Relaxed structures: amorphous Co66Hf16Nb11Ta7

A learned potential made each cell by melting and quenching, and DFT then relaxed it at 0 K.

A cell of the glass, with its volume free (Co66Hf16Nb11Ta7), relaxed in r2SCAN:
100
Lattice="11.0766 0 0 0 11.0766 0 0 0 11.0766" pbc="T T T"
Co 8.839 0.179 0.036
Co 4.514 8.516 0.121
Nb 5.635 4.402 0.239
Nb 10.384 8.814 0.206
Nb 6.831 1.594 0.514
Co 4.267 2.278 0.521
Co 1.852 2.797 0.5
Co 4.62 10.905 0.508
Co 10.558 3.323 0.6
Co 3.101 4.822 0.7
Co 7.372 6.091 0.755
Co 8.209 3.718 1.123
Hf 9.912 5.916 1.211
Ta 1.652 7.102 1.343
Co 2.599 0.753 1.546
Co 9.331 1.627 1.722
Co 1.032 4.463 1.92
Hf 4.911 6.732 1.935
Co 1.058 9.877 1.914
Ta 7.973 8.002 2.103
Co 9.88 10.402 2.148
Nb 3.431 9.352 2.162
Co 5.894 9.363 2.301
Co 7.648 10.902 2.295
Co 5.882 3.107 2.358
Ta 3.43 3.407 2.723
Co 10.602 8.094 2.734
Ta 4.964 0.79 2.755
Nb 0.633 1.408 2.963
Nb 7.284 5.079 3.08
Co 2.639 5.749 3.237
Hf 9.86 3.68 3.303
Co 7.701 2.011 3.449
Co 0.28 6.008 3.549
Co 1.816 8.243 3.814
Co 2.453 10.931 3.774
Co 5.018 5.072 3.908
Co 9.428 0.593 4.138
Co 6.452 7.614 4.128
Co 8.931 9.14 4.053
Co 0.175 10.081 4.239
Co 1.246 3.848 4.303
Co 8.946 6.433 4.266
Co 4.48 9.471 4.371
Co 2.752 2.043 4.7
Hf 6.778 10.465 4.787
Ta 5.883 2.716 4.968
Hf 3.871 7.195 5.053
Co 4.389 0.545 5.186
Co 8.358 3.874 5.383
Hf 10.843 7.772 5.489
Co 0.852 0.887 5.595
Co 10.191 2.359 5.591
Co 10.532 4.888 5.605
Co 1.599 5.948 5.568
Ta 3.511 4.312 5.657
Co 2.355 9.809 5.72
Hf 6.462 5.609 6.019
Co 8.064 8.024 5.972
Co 8.032 1.272 6.051
Co 9.327 10.206 6.096
Co 5.696 8.33 6.449
Co 0.357 9.903 6.821
Co 3.606 1.882 6.896
Co 8.938 5.942 6.88
Ta 1.166 3.227 6.974
Co 4.371 10.174 7.015
Co 5.895 1.179 7.082
Co 5.159 3.631 7.372
Nb 7.625 3.08 7.645
Co 0.267 5.992 7.611
Co 4.591 6.53 7.661
Hf 2.148 8.093 7.719
Hf 7.245 9.928 7.739
Co 2.59 5.445 7.766
Co 10.044 3.859 7.853
Nb 2.04 0.415 8.049
Hf 10.044 1.048 7.967
Co 7.206 7.179 8.144
Nb 9.926 7.958 8.266
Co 4.884 8.699 8.763
Co 6.007 5.118 8.876
Co 0.467 9.793 9.128
Co 7.527 0.858 9.162
Hf 3.392 3.304 9.237
Nb 4.954 0.455 9.276
Co 0.743 2.417 9.289
Co 9.151 10.03 9.314
Co 6.042 2.765 9.55
Hf 8.497 5.151 9.576
Hf 0.78 4.858 9.927
Co 0.885 7.406 9.97
Co 9.111 2.51 10.076
Hf 3.513 6.482 10.06
Co 6.117 7.063 10.176
Co 2.723 0.961 10.287
Co 8.511 7.625 10.348
Nb 2.368 9.519 10.532
Hf 6.89 9.615 10.839
Hf 0.252 0.676 11.043

A cell of the glass, with its volume free (Co66Hf16Nb11Ta7), relaxed in r2SCAN:
100
Lattice="11.0756 0 0 0 11.0756 0 0 0 11.0756" pbc="T T T"
Co 3.494 8.56 0.243
Co 7.011 1.573 0.317
Co 6.61 8.263 0.324
Ta 6.379 4.097 0.484
Co 0.996 6.702 0.477
Co 7.66 6.22 0.6
Hf 5.395 10.755 0.559
Co 10.913 3.189 0.698
Co 1.28 9.151 0.813
Co 8.045 10.075 0.912
Co 2.58 2.184 0.994
Co 4.017 4.198 1.016
Co 8.733 3.698 1.158
Ta 9.566 7.835 1.304
Co 0.888 0.576 1.517
Nb 9.163 1.199 1.746
Nb 3.139 6.371 1.671
Co 3.132 10.72 1.69
Co 4.842 1.985 1.974
Co 5.664 6.217 2.108
Co 5.176 8.61 2.089
Co 10.417 9.976 2.141
Nb 0.223 5.241 2.351
Co 6.653 0.459 2.68
Co 0.677 2.535 2.691
Co 7.14 2.748 2.667
Co 7.366 7.782 2.728
Co 2.919 8.585 2.667
Co 2.47 4.007 2.833
Co 0.674 7.798 2.77
Hf 8.107 5.327 2.987
Co 1.42 10.184 3.279
Nb 8.388 9.925 3.441
Co 9.619 3.175 3.478
Hf 4.987 4.291 3.609
Hf 2.796 1.49 3.692
Co 9.769 7.2 3.868
Nb 4.512 10.351 3.851
Co 4.304 7.255 3.968
Nb 10.684 0.817 4.146
Co 8.141 1.389 4.406
Co 5.693 1.865 4.452
Co 10.654 9.359 4.508
Co 6.067 8.622 4.563
Co 10.267 5.105 4.722
Nb 2.178 5.951 4.657
Co 6.381 6.255 4.675
Co 1.939 8.363 4.79
Co 7.354 3.684 4.956
Co 6.74 10.791 5.187
Hf 1.082 3.366 5.255
Co 8.232 8.272 5.304
Co 3.641 3.368 5.611
Co 4.26 5.897 5.9
Ta 9.416 2.891 6.037
Hf 1.622 10.491 6.054
Nb 4.424 0.812 6.246
Hf 8.408 5.844 6.271
Ta 9.222 10.509 6.339
Hf 10.9 7.779 6.403
Hf 3.972 8.557 6.384
Co 0.08 1.328 6.464
Ta 5.785 4.277 6.81
Co 6.219 7.32 6.763
Co 0.046 5.246 6.926
Co 2.3 1.866 7.104
Co 2.167 6.894 7.102
Hf 7.152 1.614 7.163
Co 6.222 9.958 7.209
Ta 2.763 4.56 7.662
Co 8.038 8.37 7.706
Co 4.453 2.505 8.066
Co 3.472 10.575 8.079
Co 8.61 4.04 8.157
Co 4.542 6.413 8.206
Co 9.691 0.939 8.359
Hf 0.224 3.197 8.446
Co 9.65 6.726 8.373
Co 10.112 9.405 8.36
Co 0.989 0.264 8.513
Hf 1.793 8.76 8.909
Co 0.864 6.107 8.989
Co 5.466 0.569 9.068
Hf 7.043 6.034 9.133
Co 6.506 2.992 9.248
Hf 5.084 8.709 9.263
Co 2.565 2.439 9.407
Hf 7.751 10.575 9.388
Co 4.526 4.421 9.603
Co 2.952 6.545 9.835
Co 8.544 8.182 10.046
Ta 8.85 2.404 10.055
Co 10.822 7.88 10.143
Nb 2.658 0.118 10.403
Co 0.434 1.55 10.434
Hf 9.825 5.334 10.539
Co 4.593 2.204 10.63
Nb 10.495 10.354 10.609
Nb 1.86 4.363 10.787
Co 5.094 6.403 10.893

A cell of the glass, with its volume free (Co66Hf16Nb11Ta7), relaxed in r2SCAN:
100
Lattice="11.0883 0 0 0 11.0883 0 0 0 11.0883" pbc="T T T"
Co 7.659 0.889 0.122
Hf 3.801 3.308 0.146
Nb 0.764 0.203 0.225
Nb 10.778 6.15 0.461
Co 4.868 0.141 0.573
Co 0.199 8.817 0.69
Co 6.238 2.628 0.847
Ta 0.631 3.285 0.841
Co 9.032 7.977 0.808
Hf 4.136 6.653 0.956
Co 2.79 1.236 1.054
Co 9.805 1.618 1.083
Co 6.919 6.855 1.101
Co 2.634 9.462 1.092
Co 2.165 5.075 1.537
Co 5.142 8.9 1.784
Hf 9.437 10.374 1.921
Co 9.597 4.217 1.988
Co 7.143 4.626 2.068
Co 1.592 7.344 2.136
Co 4.823 4.495 2.197
Co 6.479 10.985 2.171
Co 0.764 0.997 2.406
Co 7.436 8.728 2.445
Co 4.938 1.899 2.484
Nb 7.846 2.066 2.75
Co 8.615 6.332 2.834
Co 10.35 7.861 2.876
Nb 2.614 2.835 3.01
Hf 3.72 10.904 3.144
Nb 1.017 9.746 3.187
Nb 0.212 5.37 3.347
Co 3.475 8.228 3.364
Hf 10.571 2.606 3.686
Hf 5.974 6.799 3.683
Hf 3.164 5.617 3.885
Co 8.017 10.699 3.881
Co 5.912 9.515 4.147
Co 8.386 4.336 4.161
Ta 5.74 3.597 4.291
Co 10.157 0.272 4.402
Co 6.034 0.859 4.438
Co 1.288 7.561 4.473
Co 8.233 8.22 4.485
Co 1.495 0.935 4.629
Co 3.919 1.858 4.945
Co 10.23 9.125 4.959
Co 10.091 6.686 5.152
Co 1.432 3.269 5.278
Co 2.51 9.765 5.264
Co 8.192 1.966 5.361
Co 7.828 6.136 5.617
Co 10.059 4.166 5.792
Co 4.625 10.478 5.848
Co 1.177 5.536 5.888
Co 5.476 5.689 6.106
Hf 3.828 7.657 6.104
Co 6.356 8.324 6.054
Co 0.573 10.48 6.209
Hf 7.799 10.522 6.21
Nb 3.685 3.951 6.334
Ta 10.526 1.599 6.55
Hf 7.199 3.869 6.803
Co 8.949 8.133 6.85
Nb 2.459 1.146 6.904
Hf 0.706 7.994 6.962
Nb 5.365 1.467 7.184
Co 2.611 5.772 7.699
Ta 9.731 5.775 7.705
Co 2.745 9.835 7.651
Ta 0.993 3.756 7.837
Co 10.041 10.137 7.823
Co 9.456 3.283 8.017
Hf 7.013 7.02 8.122
Nb 5.176 9.546 8.156
Co 3.53 2.995 8.511
Co 7.689 9.62 8.493
Co 0.708 0.34 8.608
Hf 8.18 1.181 8.625
Hf 4.811 5.141 8.913
Co 0.606 6.548 9.029
Co 3.285 7.514 9.011
Co 7.61 4.534 9.061
Ta 9.661 8.142 9.398
Co 5.885 0.338 9.507
Co 5.982 2.728 9.52
Nb 3.353 0.555 9.631
Ta 1.346 9.17 9.594
Co 10.415 1.885 9.739
Co 10.686 4.336 9.8
Co 1.627 2.331 9.85
Co 2.069 4.897 10.031
Co 5.603 7.339 10.13
Co 8.283 6.251 10.364
Co 4.107 9.221 10.431
Co 9.569 10.5 10.366
Hf 7.011 9.401 10.897
Hf 8.55 3.451 10.986
Co 6.148 4.92 11.048
Co 1.961 7.145 10.957

A cell of the glass, with its volume free (Co66Hf16Nb11Ta7), relaxed in r2SCAN:
100
Lattice="11.0718 0 0 0 11.0718 0 0 0 11.0718" pbc="T T T"
Nb 0.987 9.892 0.003
Co 8.055 6.318 0.114
Hf 9.241 0.339 0.345
Co 6.604 10.71 0.31
Co 7.076 2.413 0.595
Co 8.181 9.241 0.901
Nb 0.467 3.07 1.132
Nb 5.928 5.216 1.122
Hf 4.048 9.922 1.092
Co 2.241 0.817 1.208
Co 3.257 4.578 1.219
Co 10.618 6.408 1.163
Nb 1.97 7.347 1.2
Co 4.361 7.272 1.189
Co 10.498 9.049 1.6
Co 4.608 2.466 1.677
Hf 8.882 4.381 1.676
Co 9.226 1.893 2.418
Nb 6.508 0.724 2.456
Hf 8.337 7.443 2.452
Co 6.191 9.163 2.514
Co 1.967 9.453 2.615
Hf 0.29 0.27 2.732
Co 2.271 2.911 2.745
Co 1.11 5.227 2.669
Co 6.786 3.285 2.768
Co 8.616 10.469 2.9
Co 3.315 6.145 2.995
Co 5.757 6.824 3.111
Hf 3.35 0.772 3.531
Nb 0.125 7.717 3.549
Co 3.99 8.486 3.536
Nb 4.589 3.925 3.58
Co 9.999 5.493 3.583
Ta 10.979 3.148 3.998
Ta 7.335 5.333 4.159
Co 5.27 10.243 4.436
Co 5.489 1.731 4.486
Co 9.955 0.569 4.738
Hf 8.05 2.18 4.715
Co 2.281 4.423 4.661
Co 9.578 9.341 4.682
Co 2.242 7.287 4.751
Co 7.477 10.631 5.036
Nb 4.503 6.12 5.187
Ta 6.8 8.088 5.216
Co 1.42 1.475 5.284
Co 9.11 7.032 5.26
Hf 1.885 9.901 5.361
Co 9.163 4.332 5.571
Co 6.284 3.86 5.691
Hf 0.338 5.671 5.864
Co 4.351 8.673 5.954
Ta 3.578 2.731 6.086
Co 3.932 0.289 6.153
Co 0.15 8.293 6.164
Co 10.298 2.296 6.306
Co 6.134 1.524 6.682
Co 10.775 10.851 6.723
Co 1.116 3.445 6.936
Co 3.013 5.175 6.874
Co 8.422 0.57 7.022
Co 5.65 6.485 7.113
Ta 8.944 9.064 7.126
Ta 8.085 5.928 7.207
Co 7.992 3.056 7.303
Ta 6.084 10.083 7.319
Hf 2.429 7.539 7.435
Hf 1.711 1.02 7.94
Nb 5.45 4.02 7.939
Co 10.065 4.398 7.865
Co 10.504 6.956 7.966
Co 3.422 10.012 7.955
Co 7.264 7.857 8.379
Co 0.734 9.251 8.355
Co 4.358 1.385 8.459
Co 2.957 3.486 8.469
Co 1.227 5.355 8.501
Co 4.826 8.024 8.522
Nb 9.894 1.954 8.682
Co 10.129 10.624 9.016
Hf 6.897 1.356 9.227
Co 6.138 5.905 9.418
Co 7.887 10.06 9.384
Co 0.656 3.373 9.498
Co 5.142 10.24 9.599
Hf 7.895 4.213 9.755
Hf 3.647 5.849 9.88
Co 1.072 7.291 9.899
Co 3.135 8.604 9.985
Co 2.905 11.058 10.008
Co 10.302 5.361 10.054
Hf 9.603 8.121 10.136
Co 5.202 3.551 10.421
Co 0.561 1.162 10.498
Nb 2.868 2.552 10.617
Hf 6.234 8.105 10.798
Co 9.503 2.745 10.907
Co 4.888 1.083 10.999
Co 1.344 5.165 11.036
